Relaxed point defects in Y2In (P63/mmc)

Each is one defect in a periodic cell, named by the atoms that it adds and removes. Nearby atoms may have rearranged, and its site needn't be the most stable one. Unless it was free, the lattice is the bulk crystal's, which may come from another functional.

One In vacancy (In15Y32), relaxed in PBEsol:
47
Lattice="5.3283 9.229 0 5.3283 -9.229 0 0 0 -13.2953" pbc="T T T"
Y 5.328 -9.058 -13.281
Y 2.812 -4.7 -13.281
Y 7.845 -4.7 -13.281
Y 5.328 0 -13.266
Y 2.693 -1.521 -11.698
Y 7.963 -1.521 -11.698
Y 5.328 3.043 -11.698
In 5.328 6.153 -11.726
In 5.328 -3.097 -11.607
In 2.646 1.549 -11.607
In 8.011 1.549 -11.607
Y 5.328 -6.153 -11.195
Y 2.893 4.747 -9.999
Y 7.764 4.747 -9.999
Y 5.328 8.965 -9.999
Y 5.328 0 -9.878
Y 5.328 -3.442 -8.31
In 2.764 -1.481 -8.31
In 7.893 -1.481 -8.31
Y 2.348 1.721 -8.31
Y 8.309 1.721 -8.31
In 5.328 2.961 -8.31
Y 5.328 6.153 -8.31
Y 5.328 0 -6.741
Y 2.893 4.747 -6.62
Y 7.764 4.747 -6.62
Y 5.328 8.965 -6.62
Y 5.328 -6.153 -5.424
In 5.328 -3.097 -5.012
In 2.646 1.549 -5.012
In 8.011 1.549 -5.012
Y 2.693 -1.521 -4.921
Y 7.963 -1.521 -4.921
Y 5.328 3.043 -4.921
In 5.328 6.153 -4.893
Y 5.328 0 -3.354
Y 5.328 -9.058 -3.338
Y 2.812 -4.7 -3.338
Y 7.845 -4.7 -3.338
In 5.328 -6.153 -1.662
Y 5.328 -3.029 -1.662
In 2.654 -1.544 -1.662
In 8.002 -1.544 -1.662
Y 2.705 1.515 -1.662
Y 7.952 1.515 -1.662
In 5.328 3.088 -1.662
Y 5.328 6.153 -1.662
